Relaxed crystal structures

Ag3SeF (R3), relaxed in r2SCAN:
{"group": "R3", "cell": {"a": 6.362, "c": 8.655}, "sites": [["Ag", "9b", 0.0249, 0.2755, 0], ["Se", "3a", 0, 0, 0.7691], ["F", "3a", 0, 0, 0.3575]]}

Rb2AgF (R-3m), relaxed in r2SCAN:
{"group": "R-3m", "cell": {"a": 4.301, "c": 23.657}, "sites": [["Rb", "6c", 0, 0, 0.2699], ["F", "3a", 0, 0, 0], ["Ag", "3b", 0, 0, 0.5]]}

RbAg (Pm-3m), relaxed in r2SCAN:
{"group": "Pm-3m", "cell": {"a": 4.239}, "sites": [["Rb", "1a", 0, 0, 0], ["Ag", "1b", 0.5, 0.5, 0.5]]}

Tl3SeF (Cmcm), relaxed in r2SCAN:
{"group": "Cmcm", "cell": {"a": 4.16, "b": 12.773, "c": 10.3}, "sites": [["Se", "4c", 0, 0.2737, 0.25], ["F", "4a", 0, 0, 0], ["Tl", "4c", 0, 0.9442, 0.25], ["Tl", "8f", 0, 0.6369, 0.0661]]}

Tl3SeF (R3c), relaxed in r2SCAN:
{"group": "R3c", "cell": {"a": 7.258, "c": 18.856}, "sites": [["F", "6a", 0, 0, 0], ["Se", "6a", 0, 0, 0.3071], ["Tl", "18b", 0.0752, 0.3253, 0.1]]}

Tl3AgSe2 (P21/m), relaxed in r2SCAN:
{"group": "P2_1/m", "cell": {"a": 10.413, "b": 4.376, "c": 7.816, "beta": 91.19}, "sites": [["Se", "2e", 0.479, 0.25, 0.732], ["Se", "2e", 0.1633, 0.75, 0.965], ["Tl", "2e", 0.3057, 0.75, 0.5704], ["Tl", "2e", 1.0413, 0.25, 0.7534], ["Tl", "2e", 0.2693, 0.25, 0.21], ["Ag", "2e", 0.4209, 0.75, 0.9415]]}

Tl3SeF (P21/m), relaxed in r2SCAN:
{"group": "P2_1/m", "cell": {"a": 7.342, "b": 4.297, "c": 9.081, "beta": 88.52}, "sites": [["F", "2e", 0.433, 0.25, 0.6091], ["Se", "2e", 0.2558, 0.75, 0.9546], ["Tl", "2e", 0.2762, 0.75, 0.5272], ["Tl", "2e", 0.0553, 0.25, 0.8011], ["Tl", "2e", 0.3729, 0.25, 0.1798]]}

Tl4Ag2Se3 (C2/m), relaxed in r2SCAN:
{"group": "C2/m", "cell": {"a": 14.207, "b": 4.335, "c": 8.132, "beta": 93.95}, "sites": [["Se", "2a", 0, 0, 0], ["Se", "4i", 0.7402, 0, 0.2554], ["Tl", "4i", 0.1223, 0, 0.4138], ["Tl", "4i", 0.5662, 0, 0.7706], ["Ag", "4i", 0.1914, 0, 0.0513]]}
